Relaxed surfaces of Sc2Si2O7 (C2/m)

Miller indices refer to the conventional cell with roughly a = 6.5 Å, b = 8.5 Å, c = 4.7 Å, beta = 102.8°. A slab's termination, or an adsorbate's site, needn't be the most stable one. Unless it was free, the lattice is the bulk crystal's, which may come from another functional.

A (110) slab (14 O, 4 Sc and 4 Si atoms), relaxed in r2SCAN:
22
Lattice="4.6882 0 0 0.7224 5.3053 0 0 0 23.9966" pbc="T T F"
O 2.211 1.813 7.373
O 4.581 4.805 7.621
Sc 0.783 3.046 8.044
Si 3.103 0.784 8.257
O 4.218 1.768 9.022
O 2.115 0.234 9.443
O 1.43 3.339 9.919
Si 2.327 4.531 10.589
Sc 4.709 2.083 11.044
O 3.596 3.872 11.358
O 0.68 0.153 11.564
O 3.285 1.35 12.433
O 1.092 2.936 12.638
Sc 4.667 4.725 12.952
Si 2.361 2.277 13.408
O 3.259 3.47 14.077
O 1.851 1.269 14.554
O 5.159 5.041 14.974
Si 0.863 0.719 15.74
Sc 3.905 3.762 15.952
O 4.796 2.004 16.375
O 2.477 4.995 16.624

A (110) slab with F added as an adsorbate (1 F, 28 O, 8 Sc and 8 Si atoms, net moment 1 μB), relaxed in r2SCAN with the first 28 atoms held:
45
Lattice="-3.9658 5.3053 0 -5.4106 -5.3053 0 0 0 23.9966" pbc="T T F"
O -7.165 1.813 6.123
O -2.477 1.813 6.123
O -5.518 -0.501 6.371
O -0.83 -0.501 6.371
Sc -4.627 -2.259 6.794
Sc -3.905 3.046 6.794
Si -6.274 0.784 7.007
Si -1.586 0.784 7.007
O -5.881 -3.538 7.772
O -5.159 1.768 7.772
O -7.261 0.234 8.193
O -2.573 0.234 8.193
O -3.981 -1.966 8.669
O -3.259 3.339 8.669
Si -7.772 -0.774 9.339
Si -3.084 -0.774 9.339
Sc -5.389 -3.222 9.794
Sc -4.667 2.083 9.794
O -6.502 -1.433 10.108
O -1.814 -1.433 10.108
O -8.696 0.153 10.314
O -4.008 0.153 10.314
O -6.091 1.35 11.183
O -1.403 1.35 11.183
O -4.319 -2.369 11.388
O -3.596 2.936 11.388
Sc -5.432 -0.58 11.702
Sc -0.744 -0.58 11.702
Si -7.039 2.249 12.153
Si -2.299 2.319 12.154
O -6.73 -1.858 12.834
O -2.225 -1.845 12.826
O -7.61 1.185 13.239
O -2.842 1.392 13.334
O -4.878 -0.185 13.714
O -4.219 4.838 13.75
Si -8.431 0.424 14.421
Si -3.857 0.891 14.509
Sc -5.911 -1.635 14.697
Sc -1.851 -1.576 14.773
O -4.727 2.097 15.124
O -5.428 -3.725 15.155
F -3.893 -2.151 15.29
O -7.417 -0.477 15.284
O -2.856 0.055 15.466

A (110) slab with F added as an adsorbate (1 F, 28 O, 8 Sc and 8 Si atoms, net moment 1 μB), relaxed in r2SCAN with the first 28 atoms held:
45
Lattice="-3.9658 5.3053 0 -5.4106 -5.3053 0 0 0 23.9966" pbc="T T F"
O -7.165 1.813 6.123
O -2.477 1.813 6.123
O -5.518 -0.501 6.371
O -0.83 -0.501 6.371
Sc -4.627 -2.259 6.794
Sc -3.905 3.046 6.794
Si -6.274 0.784 7.007
Si -1.586 0.784 7.007
O -5.881 -3.538 7.772
O -5.159 1.768 7.772
O -7.261 0.234 8.193
O -2.573 0.234 8.193
O -3.981 -1.966 8.669
O -3.259 3.339 8.669
Si -7.772 -0.774 9.339
Si -3.084 -0.774 9.339
Sc -5.389 -3.222 9.794
Sc -4.667 2.083 9.794
O -6.502 -1.433 10.108
O -1.814 -1.433 10.108
O -8.696 0.153 10.314
O -4.008 0.153 10.314
O -6.091 1.35 11.183
O -1.403 1.35 11.183
O -4.319 -2.369 11.388
O -3.596 2.936 11.388
Sc -5.432 -0.58 11.702
Sc -0.744 -0.58 11.702
Si -7.005 2.293 12.15
Si -2.314 2.29 12.195
O -2.139 -1.808 12.824
O -6.821 -1.832 12.862
O -7.462 1.317 13.346
O -2.927 1.331 13.374
O -4.88 -0.247 13.617
O -0.229 -0.176 13.66
Si -8.498 0.779 14.49
Si -3.989 0.74 14.592
Sc -5.345 3.82 14.627
Sc -6.124 -1.438 14.807
O -5.288 -3.253 15.124
O -4.626 2.125 15.128
O -2.624 0.061 15.309
O -7.702 -0.313 15.373
F -4.799 -0.247 15.954

A (110) slab (28 O, 8 Sc and 8 Si atoms), relaxed in r2SCAN with the first 28 atoms held:
44
Lattice="-3.9658 5.3053 0 -5.4106 -5.3053 0 0 0 23.9966" pbc="T T F"
O -7.165 1.813 6.123
O -2.477 1.813 6.123
O -5.518 -0.501 6.371
O -0.83 -0.501 6.371
Sc -4.627 -2.259 6.794
Sc -3.905 3.046 6.794
Si -6.274 0.784 7.007
Si -1.586 0.784 7.007
O -5.881 -3.538 7.772
O -5.159 1.768 7.772
O -7.261 0.234 8.193
O -2.573 0.234 8.193
O -3.981 -1.966 8.669
O -3.259 3.339 8.669
Si -7.772 -0.774 9.339
Si -3.084 -0.774 9.339
Sc -5.389 -3.222 9.794
Sc -4.667 2.083 9.794
O -6.502 -1.433 10.108
O -1.814 -1.433 10.108
O -8.696 0.153 10.314
O -4.008 0.153 10.314
O -6.091 1.35 11.183
O -1.403 1.35 11.183
O -4.319 -2.369 11.388
O -3.596 2.936 11.388
Sc -5.432 -0.58 11.702
Sc -0.744 -0.58 11.702
Si -7.017 2.275 12.158
Si -2.329 2.276 12.158
O -6.834 -1.841 12.824
O -2.153 -1.839 12.827
O -7.53 1.268 13.303
O -2.845 1.273 13.304
O -4.942 -0.267 13.727
O -4.216 5.033 13.722
Si -8.513 0.711 14.49
Si -3.833 0.722 14.492
Sc -6.193 -1.553 14.699
Sc -5.478 3.764 14.702
O -5.303 -3.313 15.13
O -4.59 2.006 15.126
O -7.618 -0.319 15.37
O -2.938 -0.306 15.374

A (110) slab (28 O, 8 Sc and 8 Si atoms), relaxed in HSE06+D4 with the first 28 atoms held:
44
Lattice="-3.9658 5.3053 0 -5.4106 -5.3053 0 0 0 23.9966" pbc="T T F"
O -7.165 1.813 6.123
O -2.477 1.813 6.123
O -5.518 -0.501 6.371
O -0.83 -0.501 6.371
Sc -4.627 -2.259 6.794
Sc -3.905 3.046 6.794
Si -6.274 0.784 7.007
Si -1.586 0.784 7.007
O -5.881 -3.538 7.772
O -5.159 1.768 7.772
O -7.261 0.234 8.193
O -2.573 0.234 8.193
O -3.981 -1.966 8.669
O -3.259 3.339 8.669
Si -7.772 -0.774 9.339
Si -3.084 -0.774 9.339
Sc -5.389 -3.222 9.794
Sc -4.667 2.083 9.794
O -6.502 -1.433 10.108
O -1.814 -1.433 10.108
O -8.696 0.153 10.314
O -4.008 0.153 10.314
O -6.091 1.35 11.183
O -1.403 1.35 11.183
O -4.319 -2.369 11.388
O -3.596 2.936 11.388
Sc -5.432 -0.58 11.702
Sc -0.744 -0.58 11.702
Si -7.014 2.28 12.146
Si -2.326 2.28 12.146
O -6.837 -1.836 12.813
O -2.149 -1.836 12.813
O -7.528 1.272 13.287
O -2.84 1.272 13.287
O -4.944 -0.267 13.709
O -4.221 5.039 13.709
Si -8.516 0.719 14.466
Si -3.828 0.719 14.466
Sc -6.197 -1.546 14.676
Sc -5.474 3.76 14.676
O -5.306 -3.299 15.093
O -4.583 2.006 15.093
O -7.622 -0.314 15.34
O -2.934 -0.314 15.34

A (110) slab with F added as an adsorbate (1 F, 28 O, 8 Sc and 8 Si atoms, net moment 1 μB), relaxed in HSE06+D4 with the first 28 atoms held:
45
Lattice="-3.9658 5.3053 0 -5.4106 -5.3053 0 0 0 23.9966" pbc="T T F"
O -7.165 1.813 6.123
O -2.477 1.813 6.123
O -5.518 -0.501 6.371
O -0.83 -0.501 6.371
Sc -4.627 -2.259 6.794
Sc -3.905 3.046 6.794
Si -6.274 0.784 7.007
Si -1.586 0.784 7.007
O -5.881 -3.538 7.772
O -5.159 1.768 7.772
O -7.261 0.234 8.193
O -2.573 0.234 8.193
O -3.981 -1.966 8.669
O -3.259 3.339 8.669
Si -7.772 -0.774 9.339
Si -3.084 -0.774 9.339
Sc -5.389 -3.222 9.794
Sc -4.667 2.083 9.794
O -6.502 -1.433 10.108
O -1.814 -1.433 10.108
O -8.696 0.153 10.314
O -4.008 0.153 10.314
O -6.091 1.35 11.183
O -1.403 1.35 11.183
O -4.319 -2.369 11.388
O -3.596 2.936 11.388
Sc -5.432 -0.58 11.702
Sc -0.744 -0.58 11.702
Si -7.036 2.252 12.14
Si -2.299 2.32 12.143
O -6.725 -1.858 12.824
O -2.227 -1.842 12.813
O -7.615 1.178 13.215
O -2.837 1.394 13.319
O -4.873 -0.183 13.694
O -4.217 4.832 13.732
Si -8.409 0.383 14.38
Si -3.844 0.894 14.499
Sc -5.889 -1.623 14.66
Sc -1.879 -1.58 14.759
O -4.728 2.099 15.092
O -5.429 -3.772 15.152
F -3.913 -2.224 15.223
O -7.398 -0.494 15.255
O -2.852 0.047 15.436

A (20-1) slab (56 O, 16 Sc and 16 Si atoms), relaxed in r2SCAN+rVV10:
88
Lattice="8.4712 0 0 0 10.152 0 0 0 26.5958" pbc="T T F"
O 0 1.28 7.592
O 2.907 3.852 8.269
O 5.564 3.852 8.269
O 4.236 1.438 8.38
O 0 6.44 8.42
O 1.356 8.832 8.529
O 7.116 8.832 8.529
Si 4.236 3.059 8.737
Sc 2.491 0.202 8.888
Sc 5.981 0.202 8.888
Si 0 2.092 8.917
O 0 3.767 8.917
Si 0 8.044 8.887
O 4.236 8.924 8.901
Sc 1.599 5.088 8.95
Sc 6.872 5.088 8.95
Si 4.236 7.492 9.62
O 2.887 6.603 9.67
O 5.584 6.603 9.67
O 1.358 1.664 9.807
O 7.114 1.664 9.807
O 4.236 3.017 10.386
O 0 7.835 10.535
O 2.905 0.037 11.071
O 5.566 0.037 11.071
O 1.326 5.027 11.068
O 7.145 5.027 11.068
O 4.236 7.887 11.331
Si 4.236 9.531 11.683
Sc 1.604 1.477 11.838
Sc 6.867 1.477 11.838
Si 0 4.404 11.782
Sc 2.536 6.462 11.834
Sc 5.935 6.462 11.834
O 0 0.049 11.888
O 0 2.811 11.863
Si 4.236 3.546 11.897
O 4.236 5.191 11.91
Si 0 8.586 11.958
O 2.893 2.945 12.613
O 5.578 2.945 12.613
O 1.35 7.986 12.685
O 7.121 7.986 12.685
O 0 4.979 13.304
O 4.236 9.445 13.291
O 2.886 6.439 13.911
O 5.585 6.439 13.911
O 1.343 1.327 13.982
O 7.129 1.327 13.982
Si 4.236 5.839 14.638
Si 0 0.726 14.699
O 4.236 1.461 14.732
O 4.236 4.224 14.708
O 0 9.233 14.685
Sc 2.631 2.795 14.757
Sc 5.84 2.795 14.757
Sc 1.7 7.963 14.762
Sc 6.772 7.963 14.762
Si 4.236 10.02 14.814
Si 0 4.893 14.913
O 0 6.537 15.264
O 1.33 4.235 15.525
O 7.141 4.235 15.525
O 2.91 9.397 15.528
O 5.561 9.397 15.528
O 4.236 6.589 16.061
O 0 1.255 16.21
O 2.878 2.608 16.788
O 5.593 2.608 16.788
O 1.348 7.821 16.926
O 7.123 7.821 16.926
Si 0 6.932 16.976
Sc 2.636 9.336 17.646
Sc 5.835 9.336 17.646
O 4.236 0.506 17.679
Si 4.236 2.18 17.679
Sc 1.745 4.07 17.708
Sc 6.726 4.07 17.708
O 0 5.5 17.695
Si 4.236 6.38 17.708
Si 0 1.213 17.859
O 2.88 5.592 18.067
O 5.591 5.592 18.067
O 0 2.835 18.215
O 4.236 7.984 18.176
O 1.329 0.42 18.327
O 7.143 0.42 18.327
O 4.236 2.993 19.004

A (110) slab (28 O, 8 Sc and 8 Si atoms), relaxed in r2SCAN+rVV10 with the first 14 atoms held:
44
Lattice="4.6783 0 0 0.7158 5.292 0 0 0 34.1453" pbc="T T F"
O 3.3 3.46 14.134
O 1.623 1.488 14.533
O 0.662 4.808 14.933
Si 0.875 0.634 15.674
Sc 3.962 3.584 16.103
O 4.624 1.659 16.538
O 2.81 5.28 16.536
O 2.585 2.805 17.607
O 5.115 4.476 17.61
Sc 3.247 0.88 18.042
Si 1.656 3.83 18.471
O 2.585 4.948 19.213
O 0.907 2.976 19.612
O 3.909 1.004 20.011
O 2.213 1.813 7.373
O 4.569 4.799 7.615
Sc 0.786 3.048 8.034
Si 3.105 0.789 8.26
O 4.221 1.771 9.021
O 2.138 0.247 9.466
O 1.425 3.349 9.9
Si 2.318 4.527 10.598
Sc 4.7 2.087 11.037
O 3.579 3.855 11.376
O 0.682 0.18 11.559
O 3.301 1.343 12.516
O 1.15 2.993 12.54
Sc 4.677 4.695 12.964
Si 2.366 2.346 13.397
Si 4.843 2.118 20.748
Sc 3.248 5.061 21.181
O 1.38 1.471 21.606
O 3.908 3.122 21.629
O 1.848 4.284 22.586
O 3.63 0.609 22.77
Sc 2.509 2.377 23.109
Si 0.928 5.229 23.547
O 1.105 1.116 24.245
O 5.071 4.217 24.68
O 2.988 2.693 25.125
Si 4.104 3.676 25.885
Sc 1.745 1.416 26.112
O 3.356 4.957 26.531
O 4.996 2.652 26.772
